Relaxed structures: Fm-3m CaF2(110) on R-3m CaCN2(01-12)

1 cell of CaF2(110) on 1 of CaCN2(01-12), with [1-10] along [2-1-10]; the film is strained by −0.9% and −4.4% in the plane and +2.8% along its normal. The learned potential PET-MAD placed the film on the substrate, for up to three pairs of terminations. DFT then relaxed up to 6 Å on each side of the interface, with the rest of the substrate held and the rest of the film rigid, and the same atoms of each slab alone.

The strained slab of Fm-3m CaF2(110) alone (10 Ca and 20 F atoms), relaxed in r2SCAN+rVV10:
30
Lattice="3.6669 0 0 0 5.3789 0 0 0 32" pbc="T T F"
F 3.657 1.019 7.119
F 3.658 3.652 7.119
Ca 1.824 2.336 7.298
Ca 3.657 5.025 9.031
F 1.824 1.016 9.131
F 1.824 3.655 9.132
F 3.657 0.954 11.067
Ca 1.823 2.333 11.101
F 3.657 3.712 11.068
F 1.822 1.017 13.043
F 1.822 3.644 13.043
Ca 3.655 5.021 13.043
F 3.656 0.955 15.015
Ca 1.822 2.331 15.015
F 3.655 3.707 15.015
F 1.822 1.017 16.987
F 1.822 3.644 16.987
Ca 3.655 5.021 16.987
F 3.656 0.955 18.959
Ca 1.822 2.331 18.959
F 3.655 3.707 18.959
F 1.823 1.02 20.939
F 1.823 3.641 20.94
Ca 3.656 5.02 20.91
F 3.657 0.959 22.88
F 3.657 3.702 22.881
Ca 1.823 2.33 22.983
Ca 3.658 5.019 24.711
F 1.825 0.953 24.901
F 1.824 3.707 24.909
